Relaxed structures from a DFT study of the reaction O-SiMe2(NMe2)* + H → O-SiMe(NMe2)(CH2)* + H2 (hydrogen abstraction by a radical; following O-H* + SiMe2(NMe2)2 → O-SiMe2(NMe2)* + HNMe2; the grafted Si is bonded to one O of the surface) on α-cristobalite SiO2(101) with 4.9 single silanols per nm²

They can include metastable forms and reference structures, such as a clean host or a free molecule. Learned potentials proposed many of the starting structures, and made any amorphous part.

A slab (C4H26NO64Si33, net moment 1 μB), relaxed in r2SCAN+rVV10 with the first 40 atoms held:
128
Lattice="12.8567 0 0 -2.0524 12.6918 0 0 0 25" pbc="T T F"
H 7.08 2.814 6
H 3.353 5.987 6
H -0.375 9.16 6
H 8.755 12.333 6
H 1.73 0.184 6.474
H 10.859 3.357 6.474
H 7.132 6.53 6.474
H 3.405 9.703 6.474
O 5.86 1.102 7.332
O 2.133 4.275 7.332
O 11.262 7.448 7.332
O 7.535 10.621 7.332
Si 6.589 2.542 7.355
Si 2.862 5.715 7.355
Si -0.866 8.888 7.355
Si 8.264 12.061 7.355
Si 2.254 0.294 7.843
O 9.266 0.518 7.774
Si 11.383 3.467 7.843
O 5.539 3.691 7.774
Si 7.656 6.64 7.843
O 1.812 6.864 7.774
Si 3.929 9.813 7.843
O 10.942 10.037 7.774
O 0 2.816 7.898
O 9.129 5.989 7.898
O 5.402 9.162 7.898
O 1.675 12.335 7.898
Si 5.232 0.017 8.345
O 2.383 1.84 8.29
Si 1.505 3.19 8.345
O 11.512 5.013 8.29
Si 10.634 6.363 8.345
O 7.785 8.186 8.29
Si 6.907 9.536 8.345
O 4.058 11.358 8.29
O 7.806 2.577 8.414
O 4.078 5.75 8.414
O 0.351 8.923 8.414
O 9.48 12.096 8.414
Si 9.107 1.721 8.849
O 10.408 2.677 8.863
Si 5.376 4.888 8.854
O 6.678 5.846 8.865
Si 1.651 8.069 8.862
O 2.957 9.017 8.863
Si 10.776 11.238 8.85
O -0.775 12.189 8.865
O 5.285 0.652 9.822
O 1.533 3.827 9.827
O 10.659 7.005 9.823
O 6.907 10.161 9.833
O 8.929 1.15 10.348
O 5.182 4.285 10.342
O 10.531 10.673 10.343
O 1.463 7.552 10.386
Si 4.594 0.377 11.248
O 0.068 2.162 11.233
O 9.162 5.362 11.22
O 1.773 11.645 11.191
Si 0.866 3.572 11.268
Si 9.975 6.763 11.258
O 5.479 8.521 11.315
Si 6.26 9.941 11.293
O 3.553 1.579 11.543
O -0.139 4.788 11.609
O 8.972 7.979 11.596
O 5.259 11.161 11.628
Si 9.399 1.387 11.878
Si 5.64 4.489 11.883
Si 1.912 7.747 11.935
Si 11.049 10.866 11.863
O -0.335 10.24 12.011
O 7.124 3.907 12.14
O 10.859 0.762 12.152
O 9.527 2.956 12.237
O 5.728 6.056 12.239
O 3.38 7.129 12.182
O -1.679 12.429 12.259
O 5.731 0.412 12.4
Si 12.411 1.122 12.374
O 2.023 3.557 12.4
Si 8.665 4.315 12.36
O 11.128 6.752 12.393
Si 4.94 7.453 12.416
O 2.008 9.296 12.394
O 7.443 9.975 12.396
Si 1.176 10.688 12.369
Si 3.339 2.667 12.724
O 8.326 0.642 12.825
O 4.605 3.672 12.829
Si -0.396 5.909 12.75
Si 8.749 9.095 12.751
O 10.028 10.08 12.846
Si 5.036 12.294 12.762
O 0.854 6.927 12.853
O 1.247 11.531 13.745
O -0.205 1.808 13.837
O 8.891 5.002 13.824
O 5.173 8.035 13.912
H 3.148 0.891 14.042
O 3.037 1.856 14.108
H 0.704 1.768 14.163
H 9.801 4.972 14.152
O -0.741 5.175 14.166
H 6.086 8.206 14.178
O 8.406 8.362 14.165
O 4.867 11.586 14.195
H -0.396 4.284 14.292
H 8.709 7.453 14.274
H 1.919 11.341 14.5
H 3.566 9.272 15.074
H 5.293 1.412 15.345
H 1.859 9.2 15.542
H 7.025 1.561 15.653
Si 4.325 11.902 15.708
C 2.838 9.609 15.812
N 2.769 11.079 15.829
C 6.118 1.027 15.951
H 6.35 10.54 16.554
H 0.847 11.113 16.667
H 3.12 9.207 16.792
H 1.734 12.634 16.81
C 5.55 11.199 16.875
C 1.831 11.55 16.853
H 5.919 1.279 16.995
H 2.143 11.261 17.865
H 5.543 11.409 17.94
